Relaxed point defects in ZnCa2Se3Ba6O18 (P-3m1)

Each is one defect in a periodic cell, named by the atoms that it adds and removes. Nearby atoms may have rearranged, and its site needn't be the most stable one. Unless it was free, the lattice is the bulk crystal's, which may come from another functional.

One O vacancy (Ba18Ca6O53Se9Zn3, charge +2), loosely relaxed in r2SCAN:
89
Lattice="8.6144 4.9735 0 0 9.9471 0 0 0 14.1075" pbc="T T T"
Ba 5.697 6.576 1.113
Ba 0.025 6.701 1.113
Ba 2.896 11.591 1.109
O 4.413 4.069 1.217
O 2.875 6.774 1.222
O 1.554 9.068 1.215
O 4.237 9.064 1.218
O 5.753 11.693 1.219
O 7.058 14.017 1.223
O 1.181 4.072 1.259
O 8.549 6.902 1.258
Se 2.882 8.293 2.296
Se 5.746 13.254 2.296
Se 0.155 3.23 2.437
O 7.301 7.644 3.235
O 8.515 9.757 3.228
O 4.463 2.577 3.322
O 5.749 4.785 3.33
O 1.603 7.554 3.33
O 4.161 7.562 3.328
O 2.872 9.769 3.321
O 7.019 12.51 3.328
O 1.324 2.557 3.445
Ba 2.93 5.01 3.476
Ba 5.686 9.981 3.513
Ba 8.613 14.856 3.474
Ca 0.003 6.625 4.69
Ca 5.752 6.635 4.69
Ca 2.919 11.578 4.738
Ba 2.874 8.276 5.893
Ba 5.758 13.269 5.893
Ba 0.004 3.314 5.961
O 2.881 3.493 6.005
O 1.595 5.697 5.985
O 4.157 5.711 5.993
O 7.35 5.719 5.985
O 0.005 8.467 5.992
O 5.761 8.462 6.009
O 1.287 10.682 6.004
O 4.487 10.673 6.003
O 7.039 10.675 6.008
Se 2.878 4.971 7.051
Se 0.006 9.945 7.051
Se 5.756 9.941 7.063
O 0.001 1.479 8.099
O 1.592 4.236 8.1
O 4.156 4.24 8.102
O 7.333 4.236 8.092
O 2.871 6.454 8.092
O 1.279 9.204 8.101
O 4.47 9.206 8.103
O 7.029 9.206 8.116
O 5.749 11.422 8.103
Ba 0.003 6.636 8.234
Ba 5.742 6.627 8.235
Ba 2.874 11.605 8.245
Ca 5.742 3.316 9.433
Ca 2.871 8.291 9.432
Ca 8.613 8.291 9.43
Ba 2.877 4.979 10.63
Ba 5.741 9.949 10.622
Ba 8.612 14.916 10.628
O 1.567 2.412 10.778
O 4.118 2.411 10.767
O 5.753 5.172 10.781
O 1.267 7.353 10.779
O 4.483 7.398 10.804
O 7.027 7.38 10.794
O 2.843 10.15 10.767
O 8.607 10.119 10.793
O 7.321 12.313 10.803
Se 2.839 1.677 11.789
Se 0 6.615 11.81
Se 5.757 6.639 11.812
O 1.528 0.906 12.887
O 2.852 3.198 12.889
Ba 0.015 3.307 12.925
O 1.323 5.856 12.903
O 4.445 5.885 12.878
O 7.079 5.874 12.904
O 5.781 8.186 12.945
O 7.286 10.796 12.944
O 4.139 10.873 12.854
O 8.611 13.105 12.875
Ba 5.74 3.325 12.967
Ba 2.865 8.286 12.967
Zn 5.562 10.053 13.929
Zn 2.919 4.997 14.02
Zn 0.003 9.882 14.007

One Ba vacancy (Ba17Ca6O54Se9Zn3, charge -2), loosely relaxed in r2SCAN:
89
Lattice="8.6144 4.9735 0 0 9.9471 0 0 0 14.1075" pbc="T T T"
Ba 5.574 6.537 1.138
Ba 3.036 11.507 1.137
Ba 8.612 11.79 1.141
O 0.006 1.821 1.311
O 1.299 4.071 1.325
O 7.321 9.036 1.313
O 4.44 4.021 1.355
O 6.999 4.085 1.353
O 2.832 6.809 1.354
O 4.167 8.995 1.356
O 1.608 9.058 1.356
O 5.776 11.783 1.356
Se 0.001 3.315 2.351
Se 5.74 3.313 2.358
Se 2.871 8.285 2.359
O 1.27 2.577 3.366
Ba 2.884 4.984 3.397
O 7.34 7.549 3.358
O 8.608 9.754 3.369
Ba 5.723 9.956 3.394
Ba 8.611 14.897 3.394
O 5.719 4.793 3.451
O 4.141 7.531 3.454
O 1.579 7.566 3.452
O 2.889 9.766 3.451
O 4.47 12.505 3.453
O 7.031 12.54 3.453
Ca 2.867 1.656 4.696
Ca 5.744 6.631 4.696
Ca 8.611 11.601 4.696
Ba 2.871 8.287 5.852
Ba 8.612 8.285 5.898
Ba 5.744 13.26 5.852
O 1.274 0.75 6.034
O 2.855 3.49 6.033
O 1.577 5.701 6.035
O 4.142 5.707 6.03
O 7.335 5.725 6.036
O 5.755 8.463 6.032
O 4.466 10.681 6.034
O 7.031 10.674 6.032
O 8.612 13.448 6.032
Se 2.864 4.969 7.066
Se 8.612 4.977 7.067
Se 5.747 9.941 7.065
O 1.582 4.228 8.128
O 4.142 4.23 8.113
O 7.336 4.239 8.117
O 2.864 6.443 8.117
O 8.614 6.457 8.128
O 1.276 9.213 8.114
O 4.47 9.204 8.116
O 7.03 9.201 8.125
O 5.746 11.415 8.116
Ba 2.861 1.659 8.236
Ba 5.748 6.633 8.234
Ba 8.61 11.596 8.235
Ca 2.869 8.288 9.415
Ca 5.742 13.26 9.416
Ca 8.613 8.286 9.526
Ba 2.895 4.98 10.643
Ba 5.721 9.96 10.644
Ba 8.612 14.89 10.64
O 4.133 2.412 10.688
O 0 5.167 10.744
O 5.765 5.155 10.691
O 1.286 7.345 10.692
O 4.474 7.387 10.693
O 7.005 7.36 10.743
O 2.843 10.129 10.693
O 7.323 12.319 10.693
O 1.603 2.387 10.751
Se 5.727 6.622 11.732
Se 2.886 11.596 11.733
Se 8.612 11.616 11.733
O 4.126 10.876 12.749
O 2.936 3.149 12.825
O 7.009 5.841 12.821
O 1.32 5.93 12.822
O 4.49 5.905 12.754
O 0.001 8.075 12.753
O 5.688 8.118 12.824
O 1.61 10.81 12.826
O 7.298 10.905 12.828
Ba 2.876 8.287 13.087
Ba 5.742 13.253 13.078
Zn 0.001 1.368 13.614
Zn 1.733 4.312 13.642
Zn 6.925 9.261 13.616

One Zn vacancy (Ba18Ca6O54Se9Zn2, charge -2), relaxed in r2SCAN:
89
Lattice="8.6144 4.9735 0 0 9.9471 0 0 0 14.1075" pbc="T T T"
Ba 5.798 6.6 1.09
Ba 0.002 6.694 1.091
Ba 2.82 11.573 1.089
O 0.002 1.925 1.304
O 1.325 4.137 1.252
O 4.37 4.051 1.254
O 2.919 6.733 1.251
O 1.666 8.986 1.304
O 4.244 9.027 1.252
O 7.292 9.111 1.253
O 5.694 11.705 1.252
O 6.948 13.957 1.303
Se 0.002 3.361 2.314
Se 2.911 8.267 2.313
Se 5.706 13.24 2.314
Ba 8.613 4.973 3.298
O 1.284 2.625 3.384
O 0.003 4.827 3.362
O 5.702 4.771 3.384
Ba 2.872 4.975 3.433
O 1.634 7.525 3.385
O 4.183 7.533 3.359
O 7.335 7.598 3.384
O 2.916 9.744 3.384
Ba 5.745 9.947 3.433
O 4.436 12.507 3.362
O 6.983 12.497 3.384
Ca 2.858 1.649 4.671
Ca 0.001 6.649 4.672
Ca 5.759 6.623 4.672
Ba 0.002 3.316 5.856
Ba 2.873 8.288 5.856
Ba 5.745 13.262 5.856
O 1.279 0.739 6.004
O 2.874 3.494 6.007
O 1.59 5.713 6.009
O 4.153 5.715 6.007
O 7.335 5.713 6.007
O 0 8.471 6.005
O 5.742 8.467 6.007
O 4.463 10.689 6.009
O 7.026 10.686 6.006
Se 0.001 0 7.051
Se 2.873 4.974 7.052
Se 5.745 9.947 7.052
O 0.002 1.477 8.097
O 1.592 4.235 8.097
O 4.155 4.232 8.094
O 2.875 6.453 8.096
O 1.281 9.208 8.095
O 4.464 9.206 8.097
O 7.028 9.208 8.094
O 5.743 11.427 8.096
O 7.337 14.182 8.098
Ba 2.872 1.659 8.247
Ba 0 6.632 8.247
Ba 5.744 6.632 8.247
Ca 0.001 3.298 9.432
Ca 5.76 3.325 9.431
Ca 2.858 8.298 9.431
O 1.633 2.424 10.719
O 4.181 2.414 10.74
Ba 2.872 4.973 10.67
O 0 5.121 10.741
O 5.7 5.176 10.718
O 1.282 7.323 10.719
O 4.433 7.388 10.743
O 6.982 7.396 10.718
Ba 5.745 9.947 10.67
O 2.914 10.15 10.719
O 7.333 12.296 10.719
Ba 0.002 0.001 10.803
Se 2.911 1.681 11.789
Se 0 6.587 11.789
Se 5.705 6.654 11.789
O 1.668 0.964 12.8
O 1.325 5.81 12.849
O 6.95 5.935 12.798
O 0 8.022 12.8
O 4.247 10.869 12.849
O 2.923 3.216 12.851
O 4.373 5.894 12.851
O 5.698 8.188 12.851
O 7.291 10.784 12.851
Ba 0 3.254 13.012
Ba 5.797 3.347 13.013
Ba 2.819 8.32 13.014
Zn 2.872 4.973 14.106
Zn 5.744 9.947 14.106

One Se vacancy (Ba18Ca6O54Se8Zn3, charge -6), loosely relaxed in r2SCAN:
89
Lattice="8.6144 4.9735 0 0 9.9471 0 0 0 14.1075" pbc="T T T"
Zn 3.083 5.098 0.058
Zn 5.532 10.069 0.061
Zn 8.613 14.677 0.059
O 1.664 4.281 0.887
O 8.611 6.368 0.887
O 6.951 9.25 0.886
Ba 2.654 1.787 1.228
Ba 0.004 6.385 1.227
Ba 5.959 6.754 1.232
O 4.477 4.072 1.273
O 2.9 6.815 1.278
O 1.584 9.012 1.275
O 4.145 9.049 1.28
O 5.725 11.783 1.28
O 7.037 13.979 1.281
Se 5.742 3.316 2.344
Se 2.874 8.292 2.345
Ba 2.619 4.83 3.316
Ba 8.611 5.272 3.321
Ba 5.999 9.797 3.321
O 5.717 4.769 3.399
O 4.118 7.548 3.403
O 1.601 7.587 3.397
O 2.891 9.748 3.395
O 4.492 12.518 3.394
O 7.009 12.554 3.402
O 1.524 2.438 3.51
O 0.001 5.077 3.509
O 7.091 7.411 3.509
Ca 5.642 6.574 4.705
Ca 0.001 6.752 4.706
Ca 2.973 11.548 4.706
Ba 8.612 8.287 5.421
Ba 5.744 3.318 5.82
Ba 2.873 8.292 5.82
O 2.889 3.49 6.082
O 1.592 5.735 6.084
O 4.134 5.706 6.102
O 7.316 5.703 6.086
O -0.001 8.49 6.104
O 5.723 8.463 6.083
O 1.296 10.675 6.083
O 4.477 10.68 6.107
O 7.019 10.709 6.082
Se -0.001 0.025 7.096
Se 2.852 4.964 7.095
Se 5.762 9.938 7.095
O 0.001 1.477 8.16
Ba 2.865 1.663 8.231
O 1.594 4.238 8.158
O 4.142 4.231 8.163
O 7.336 4.247 8.167
O 2.862 6.447 8.165
Ba 5.747 6.636 8.23
O 1.28 9.22 8.164
O 4.473 9.205 8.166
O 7.021 9.211 8.157
O 5.753 11.42 8.165
Ba 8.612 11.601 8.23
Ca -0.001 3.317 9.425
Ca 5.742 3.317 9.42
Ca 2.871 8.291 9.42
Ba 0.001 0.041 10.681
O 1.634 2.372 10.676
Ba 2.838 4.954 10.681
O 5.67 5.138 10.697
O -0.001 5.206 10.677
O 4.411 7.319 10.7
O 6.978 7.346 10.678
O 1.256 7.443 10.696
Ba 5.778 9.928 10.682
O 2.941 10.11 10.7
O 4.2 12.29 10.699
O 7.353 12.415 10.7
Se 5.705 6.609 11.757
Se 0 6.676 11.757
Se 2.907 11.584 11.757
O 2.953 3.089 12.763
O 4.324 5.81 12.82
O 6.941 5.843 12.761
O 1.283 5.99 12.759
O 5.662 8.06 12.765
O 0.002 8.273 12.82
O 1.673 10.82 12.764
O 4.289 10.787 12.823
O 7.337 10.962 12.764
Ba 5.742 3.316 13.041
Ba 2.872 8.291 13.041
Ba 0.004 3.316 13.228

One Se vacancy (Ba18Ca6O54Se8Zn3, charge -5, atomic moments summing to 0.9 μB), loosely relaxed in r2SCAN:
89
Lattice="8.6144 4.9735 0 0 9.9471 0 0 0 14.1075" pbc="T T T"
Zn 3.061 5.085 0.048
Zn 8.61 14.693 0.049
Zn 5.533 10.066 0.054
O 1.648 4.274 0.919
O 8.608 6.376 0.915
O 6.945 9.253 0.92
Ba 2.646 1.782 1.218
Ba 5.957 6.764 1.179
Ba 8.601 11.353 1.189
O 4.483 4.105 1.287
O 2.918 6.804 1.286
O 1.563 8.986 1.29
O 4.127 9.058 1.285
O 5.701 11.788 1.292
O 7.043 13.969 1.284
Se 5.743 3.328 2.337
Se 2.871 8.278 2.336
Ba 0.02 0.25 3.32
Ba 2.648 4.826 3.316
Ba 5.906 9.859 3.322
O 4.472 2.621 3.409
O 5.766 4.804 3.39
O 1.613 7.521 3.397
O 4.147 7.553 3.396
O 2.859 9.728 3.409
O 7.002 12.543 3.405
O 1.447 2.454 3.529
O 7.185 7.515 3.502
O 8.545 9.938 3.521
Ca 5.674 6.601 4.701
Ca 2.954 11.552 4.704
Ca 8.604 11.689 4.702
Ba 0.029 3.314 5.589
Ba 5.747 3.322 5.827
Ba 2.87 8.288 5.827
O 2.902 3.496 6.059
O 1.604 5.73 6.051
O 4.153 5.714 6.075
O 7.33 5.71 6.058
O 0.001 8.483 6.078
O 5.737 8.464 6.066
O 1.301 10.672 6.075
O 4.483 10.678 6.084
O 7.026 10.708 6.076
Se 0.007 0.018 7.086
Se 2.862 4.966 7.079
Se 5.764 9.941 7.089
O 0.001 1.477 8.146
O 1.598 4.238 8.141
O 4.151 4.24 8.141
O 7.334 4.248 8.141
O 2.871 6.449 8.136
O 4.476 9.202 8.149
O 7.026 9.21 8.147
Ba 2.87 1.661 8.236
Ba 0.002 6.627 8.234
Ba 5.753 6.639 8.239
O 1.275 9.21 8.155
O 5.749 11.42 8.158
Ca 0.003 3.318 9.434
Ca 5.745 3.317 9.424
Ca 2.874 8.29 9.423
Ba 0.004 0.034 10.681
O 1.632 2.374 10.684
Ba 2.844 4.957 10.68
O 5.671 5.142 10.699
O 0.001 5.204 10.681
O 4.416 7.314 10.7
O 6.979 7.344 10.68
O 1.256 7.437 10.7
Ba 5.775 9.93 10.685
O 2.94 10.116 10.705
O 4.196 12.293 10.704
O 7.359 12.412 10.702
Se 5.706 6.611 11.762
Se 0.001 6.672 11.763
Se 2.904 11.588 11.765
O 2.94 3.093 12.776
O 4.324 5.809 12.83
O 6.946 5.848 12.765
O 1.281 5.98 12.769
O 5.668 8.064 12.77
O 0.003 8.271 12.828
O 1.665 10.829 12.776
O 4.286 10.79 12.831
O 7.338 10.953 12.773
Ba 5.741 3.315 13.026
Ba 2.869 8.29 13.025
Ba 8.604 8.291 13.245

One interstitial O atom (Ba18Ca6O55Se9Zn3, charge -2), loosely relaxed in r2SCAN:
91
Lattice="8.6144 4.9735 0 0 9.9471 0 0 0 14.1075" pbc="T T T"
Zn 0.004 0.09 0.026
Zn 5.666 9.922 0.03
Ba 0.044 6.62 0.962
O 4.577 3.542 1.105
Ba 5.777 6.683 1.081
Ba 2.829 11.537 1.114
O 3.976 4.84 1.211
O 8.61 6.665 1.225
O 4.267 9.123 1.234
O 1.283 3.978 1.283
O 2.865 6.929 1.266
O 7.337 8.972 1.306
O 1.614 9.112 1.332
O 7.08 13.947 1.342
O 5.92 11.644 1.417
Se 0.015 3.279 2.319
Se 2.893 8.315 2.33
Se 5.889 13.136 2.416
O 5.696 4.73 3.327
O 1.29 2.519 3.367
O 0.02 4.735 3.398
O 7.374 7.483 3.38
O 1.64 7.573 3.414
O 4.194 7.565 3.356
O 2.943 9.766 3.404
O 4.553 12.465 3.434
Ba 2.83 4.983 3.475
Ba 0.036 9.933 3.454
Ba 5.778 9.892 3.473
O 7.112 12.53 3.507
Ca 5.754 6.585 4.647
Ca 0.06 6.591 4.68
Ca 2.906 11.599 4.676
Ba 0.012 3.277 5.85
Ba 2.908 8.288 5.855
Ba 5.76 13.241 5.881
O 2.883 3.486 5.99
O 1.611 5.695 6.004
O 4.161 5.699 5.981
O 7.353 5.686 5.976
O 0.03 8.449 5.997
O 5.766 8.438 5.993
O 1.303 10.671 5.987
O 4.485 10.662 5.997
O 7.045 10.662 5.989
Se 2.888 4.962 7.041
Se 0.022 9.931 7.035
Se 5.765 9.928 7.04
O 0.015 1.469 8.059
O 1.612 4.219 8.077
O 4.167 4.225 8.066
O 2.893 6.442 8.073
O 1.302 9.206 8.077
O 4.486 9.194 8.075
O 7.043 9.192 8.074
O 5.759 11.41 8.07
O 7.355 14.175 8.069
Ba 0.008 6.626 8.183
Ba 5.763 6.626 8.234
Ba 2.886 11.591 8.245
Ca 0.01 3.279 9.394
Ca 5.735 3.324 9.384
Ca 2.908 8.308 9.396
Ba 2.905 4.966 10.63
O 0.008 5.132 10.624
O 1.307 7.377 10.628
O 7.331 12.351 10.579
Ba 0.019 0.02 10.72
O 1.622 2.425 10.703
O 5.787 5.157 10.682
O 4.471 7.354 10.675
O 7.023 7.384 10.705
Ba 5.737 9.932 10.72
O 2.869 10.141 10.717
O 4.173 12.334 10.712
Se 0.012 6.623 11.587
Se 2.882 1.679 11.786
Se 5.738 6.628 11.765
O 1.574 0.977 12.813
O 2.918 3.179 12.811
O 4.469 5.853 12.762
O 7.046 5.916 12.809
O 5.692 8.117 12.799
O 4.148 10.857 12.828
O 1.507 5.755 12.896
Ba 5.905 13.199 12.929
Ba 2.803 8.289 12.98
Ba 8.57 8.351 12.972
O 0.036 8.518 13.038
O 7.004 10.643 13.031
Zn 2.822 4.945 13.861

One interstitial Ba atom (Ba19Ca6O54Se9Zn3, charge +2), loosely relaxed in r2SCAN:
91
Lattice="8.6144 4.9735 0 0 9.9471 0 0 0 14.1075" pbc="T T T"
Zn 2.865 4.983 0.223
Zn 5.737 9.941 0.222
Ba 0.014 9.949 0.779
Ba 2.919 1.687 1.224
Ba 5.699 6.657 1.23
Ba 8.611 11.552 1.226
O 6.716 3.893 1.3
O 8.596 7.172 1.29
O 1.898 8.84 1.295
O 4.251 3.988 1.396
O 1.325 4.268 1.391
O 3.038 6.664 1.401
O 4.356 8.962 1.396
O 7.285 9.253 1.405
O 5.586 11.642 1.386
Se 5.616 3.246 2.445
Se 2.998 8.215 2.448
Se 8.611 8.436 2.445
O 1.267 2.615 3.421
O 5.702 4.76 3.438
O 1.637 7.536 3.435
O 7.344 7.598 3.436
O 2.9 9.737 3.429
O 6.979 12.512 3.428
O 0.007 4.846 3.522
O 4.2 7.527 3.523
O 4.416 12.49 3.515
Ba 2.87 4.973 3.599
Ba 5.742 9.948 3.598
Ba 8.605 4.973 3.838
Ca 2.858 1.651 4.759
Ca -0.001 6.643 4.762
Ca 5.75 6.627 4.765
Ba 5.691 3.287 5.95
Ba 0 3.372 5.949
Ba 2.919 8.262 5.949
O 1.268 0.734 6.004
O 7.339 5.708 6.012
O 8.61 13.453 6.008
O 2.864 3.491 6.103
O 1.59 5.72 6.106
O 4.156 5.709 6.106
O 5.748 8.466 6.105
O 4.455 10.683 6.105
O 7.022 10.694 6.104
Se 8.613 4.974 7.005
Se 2.87 4.973 7.144
Se 5.743 9.948 7.143
O 0.002 1.501 8.042
O 7.318 4.224 8.046
O 1.305 9.196 8.037
O 1.594 4.234 8.192
O 4.149 4.235 8.192
O 2.872 6.447 8.193
O 4.467 9.21 8.192
O 7.021 9.21 8.192
O 5.744 11.423 8.192
Ba 2.917 1.684 8.27
Ba 0 6.583 8.272
Ba 5.703 6.654 8.275
Ca 5.722 3.305 9.488
Ca 2.901 8.271 9.482
Ca 8.613 8.318 9.486
Ba 0.028 9.947 10.016
Ba 2.871 4.971 10.731
Ba 5.743 9.95 10.731
O 1.552 2.351 10.804
O 4.122 2.379 10.787
O 5.807 5.141 10.817
O 0.002 5.192 10.784
O 7.066 7.325 10.818
O 1.265 7.429 10.812
O 4.495 7.352 10.785
O 2.817 10.113 10.804
O 7.357 12.408 10.81
Se 2.86 1.651 11.819
Se 0 6.643 11.822
Se 5.748 6.628 11.827
Zn 8.575 4.974 12.417
O 2.827 3.137 12.905
O 1.308 5.919 12.908
O 4.466 5.857 12.904
O 0 8.14 12.939
O 5.775 8.125 12.907
O 1.552 10.842 12.922
O 4.134 10.825 12.909
O 7.31 10.895 12.901
Ba 5.62 3.247 13.044
O 7.032 5.887 12.957
Ba 2.982 8.224 13.039
Ba 8.612 8.425 13.041

One interstitial Ca atom (Ba18Ca7O54Se9Zn3, charge +2), loosely relaxed in r2SCAN:
91
Lattice="8.6144 4.9735 0 0 9.9471 0 0 0 14.1075" pbc="T T T"
Ba 3.363 1.945 1.031
Ba 0.022 6.647 1.148
Ba 5.769 6.643 1.147
O 8.325 7.151 1.116
O 1.739 8.608 1.12
O 1.388 4.146 1.221
O 4.284 9.071 1.222
O 4.694 4.169 1.253
O 5.956 11.926 1.254
O 7.468 14.25 1.313
O 3.106 6.613 1.404
O 7.282 9.336 1.404
Ca 1.028 0.596 1.517
Se 2.951 8.217 2.306
Se 8.59 8.394 2.305
Se 5.882 13.341 2.364
O 1.28 2.403 3.118
O 2.725 9.854 3.118
O 4.569 2.638 3.355
O 0.158 4.771 3.434
O 5.852 4.841 3.401
O 1.693 7.54 3.419
O 7.375 7.641 3.415
O 4.213 7.696 3.433
O 7.119 12.592 3.401
Ba 2.915 4.97 3.5
Ba 5.76 9.989 3.499
Ba 8.476 4.893 3.939
Ca 2.869 1.656 4.641
Ca 0.049 6.606 4.722
Ca 5.747 6.685 4.723
Ba 2.888 8.272 5.919
Ba 8.609 8.31 5.919
Ba 5.705 13.239 5.93
O 2.853 3.474 5.998
O 1.588 5.694 6.033
O 4.144 5.699 6.004
O 5.727 8.474 6.032
O 4.437 10.68 5.999
O 7.009 10.685 6.004
O 1.275 0.736 6.057
O 7.31 5.711 6.1
O 8.602 13.421 6.1
Se 2.865 4.96 7.061
Se 5.729 9.947 7.061
Se 8.612 14.918 7.147
O 1.592 4.213 8.119
O 4.144 4.218 8.092
O 2.869 6.44 8.107
O 4.446 9.217 8.119
O 7.013 9.21 8.106
O 5.727 11.425 8.092
O 0.006 1.471 8.156
O 7.341 4.237 8.173
Ba 5.707 6.634 8.247
O 1.279 9.215 8.156
Ba 2.871 11.603 8.205
Ba 8.6 11.572 8.247
Ca 2.849 8.269 9.434
Ca 8.587 8.277 9.434
Ca 5.722 13.25 9.415
Ba 2.84 4.981 10.624
Ba 5.736 9.913 10.624
Ba 8.589 14.903 10.566
O 5.673 5.141 10.744
O 1.225 7.332 10.736
O 6.965 7.336 10.736
O 4.422 7.359 10.741
O 8.582 10.097 10.74
O 4.1 12.309 10.695
O 7.291 12.292 10.743
O 1.53 2.319 10.84
O 2.775 10.108 10.842
Se 5.674 6.62 11.767
Se 2.899 11.618 11.766
Se 8.57 11.552 11.767
O 2.872 3.139 12.82
O 1.279 5.844 12.843
O 6.933 5.882 12.831
O 5.71 8.132 12.84
O 4.157 10.859 12.827
O 8.569 13.01 12.829
Ba 0.03 3.312 12.945
Ba 5.701 3.291 12.889
O 4.344 5.854 12.852
Ba 2.884 8.317 12.947
O 7.24 10.788 12.852
O 1.37 0.794 13.289
Zn 8.289 14.731 13.623
Zn 2.757 5.202 14.106
Zn 5.881 9.737 14.104

One interstitial Zn atom (Ba18Ca6O54Se9Zn4, charge +2), loosely relaxed in r2SCAN:
91
Lattice="8.6144 4.9735 0 0 9.9471 0 0 0 14.1075" pbc="T T T"
Zn 2.871 4.976 0.029
Zn 5.744 9.945 0.027
Ba 2.911 1.682 1.15
Ba 5.7 6.658 1.149
O 0 1.869 1.201
O 6.996 4.041 1.2
Zn 8.598 4.982 1.185
Ba 0 6.588 1.15
O 1.603 9.025 1.206
O 1.31 4.089 1.282
O 4.414 4.072 1.278
O 2.875 6.772 1.277
O 4.189 9.046 1.278
O 7.297 9.065 1.277
O 5.729 11.745 1.283
Se 0 3.338 2.358
Se 5.724 3.308 2.358
Se 2.886 8.283 2.357
O 1.265 2.552 3.357
O 4.476 2.59 3.402
O 5.775 4.799 3.353
O 7.347 7.525 3.354
O 1.574 7.579 3.357
O 4.137 7.56 3.396
O 2.841 9.771 3.359
O 8.612 9.753 3.4
O 7.04 12.553 3.356
Ba 2.871 4.977 3.49
Ba 5.742 9.95 3.49
Ba 0.002 0.002 3.873
Ca 2.886 1.669 4.704
Ca 0 6.617 4.704
Ca 5.729 6.642 4.702
Ba 0.001 3.347 5.913
Ba 5.719 3.303 5.911
Ba 2.9 8.276 5.913
O 1.285 0.743 6.041
O 2.872 3.498 6.025
O 1.594 5.716 6.026
O 4.153 5.713 6.025
O 7.331 5.717 6.042
O 0.001 8.466 6.042
O 5.746 8.472 6.025
O 4.464 10.687 6.027
O 7.023 10.689 6.026
Se 0.002 0.002 7.073
Se 2.873 4.975 7.074
Se 5.745 9.949 7.074
O 0.001 1.485 8.104
O 1.595 4.235 8.122
O 4.155 4.238 8.121
O 7.332 4.234 8.104
O 2.872 6.453 8.123
O 1.287 9.206 8.103
O 4.464 9.212 8.123
O 7.024 9.208 8.121
O 5.748 11.427 8.122
Ba 2.899 1.674 8.236
Ba 0.003 6.602 8.236
Ba 5.718 6.649 8.235
Ca 0.003 3.334 9.445
Ca 5.732 3.309 9.445
Ca 2.889 8.281 9.446
Ba 0.001 0.002 10.273
Ba 2.875 4.974 10.661
O 0.005 5.171 10.747
Ba 5.747 9.947 10.66
O 4.14 12.334 10.746
O 1.576 2.37 10.79
O 5.778 5.153 10.791
O 7.044 7.345 10.792
O 1.269 7.401 10.795
O 4.481 7.364 10.751
O 2.841 10.124 10.793
O 7.352 12.375 10.792
Se 2.891 1.668 11.789
Se 0.002 6.612 11.791
Se 5.73 6.642 11.792
O 1.616 0.933 12.946
O 2.886 3.176 12.864
O 1.32 5.859 12.872
O 4.428 5.879 12.869
O 7.011 5.902 12.946
O 0.002 8.082 12.949
O 5.739 8.154 12.872
O 7.307 10.837 12.866
O 4.199 10.852 12.868
Ba 5.703 3.293 12.997
Ba 0.001 3.363 12.998
Ba 2.914 8.266 13
Zn 0.01 9.942 12.953

One interstitial Se atom (Ba18Ca6O54Se10Zn3, charge +4), loosely relaxed in r2SCAN:
91
Lattice="8.6144 4.9735 0 0 9.9471 0 0 0 14.1075" pbc="T T T"
Se 0 0.002 0.68
Ba 5.69 6.664 1.149
Ba 2.926 1.689 1.152
Ba 0.002 6.573 1.151
O 1.263 4.003 1.319
O 4.506 4.067 1.318
O 7.26 4.204 1.283
O 8.605 6.534 1.284
O 2.838 6.854 1.325
O 4.098 9.042 1.325
O 7.348 8.991 1.317
O 1.337 9.176 1.312
O 5.781 11.829 1.319
Se 5.602 3.239 2.489
Se 3.014 8.209 2.494
Se 8.613 8.453 2.488
O 4.38 2.529 3.442
O 1.242 2.61 3.4
O 5.73 4.751 3.398
O 0.002 4.893 3.441
O 4.24 7.502 3.442
O 1.642 7.563 3.407
O 7.367 7.588 3.397
O 2.886 9.72 3.407
O 6.978 12.544 3.4
Ba 2.872 4.975 3.554
Ba 5.744 9.949 3.554
Ba 0.001 0.002 3.753
Ca 2.841 1.642 4.769
Ca 5.775 6.616 4.771
Ca 0 6.669 4.769
O 1.274 0.736 6.009
Ba 5.709 3.298 5.968
Ba 0 3.358 5.968
O 2.865 3.499 6.033
O 1.597 5.718 6.034
O 4.153 5.707 6.033
O 7.344 5.71 6.009
Ba 2.909 8.271 5.968
O 0.002 8.48 6.01
O 5.75 8.474 6.033
O 4.463 10.682 6.034
O 7.018 10.693 6.033
Se 0.001 0.002 7.008
Se 2.872 4.975 7.085
Se 5.744 9.949 7.085
O 0.002 1.494 8.058
O 1.593 4.24 8.132
O 4.149 4.234 8.132
O 7.324 4.228 8.056
O 2.875 6.451 8.132
O 1.293 9.203 8.058
O 4.467 9.208 8.133
O 7.024 9.214 8.132
O 5.741 11.425 8.132
Ba 2.911 1.682 8.238
Ba 0.001 6.588 8.238
Ba 5.706 6.655 8.238
Ca 0.001 3.336 9.446
Ca 5.728 3.308 9.445
Ca 2.889 8.281 9.449
Ba 8.61 4.977 10.097
Ba 2.874 4.975 10.612
Ba 5.745 9.948 10.611
O 1.596 2.387 10.781
O 4.162 2.403 10.793
O 0.002 5.144 10.794
O 5.749 5.165 10.773
O 1.272 7.372 10.784
O 4.453 7.378 10.799
O 7.018 7.364 10.774
O 2.867 10.135 10.784
O 7.348 12.347 10.778
Se 2.892 1.671 11.775
Se 0.001 6.61 11.776
Se 5.728 6.642 11.774
Zn 0.014 9.944 12.575
O 1.638 0.946 12.894
O 2.884 3.188 12.907
O 1.322 5.856 12.913
O 4.42 5.872 12.906
O 6.99 5.914 12.879
O 0.002 8.061 12.891
O 5.74 8.16 12.907
O 7.296 10.834 12.906
O 4.207 10.852 12.912
Ba 5.712 3.299 12.998
Ba 0.002 3.356 12.998
Ba 2.909 8.27 13.003
Zn 2.873 4.972 13.908
Zn 5.745 9.948 13.908
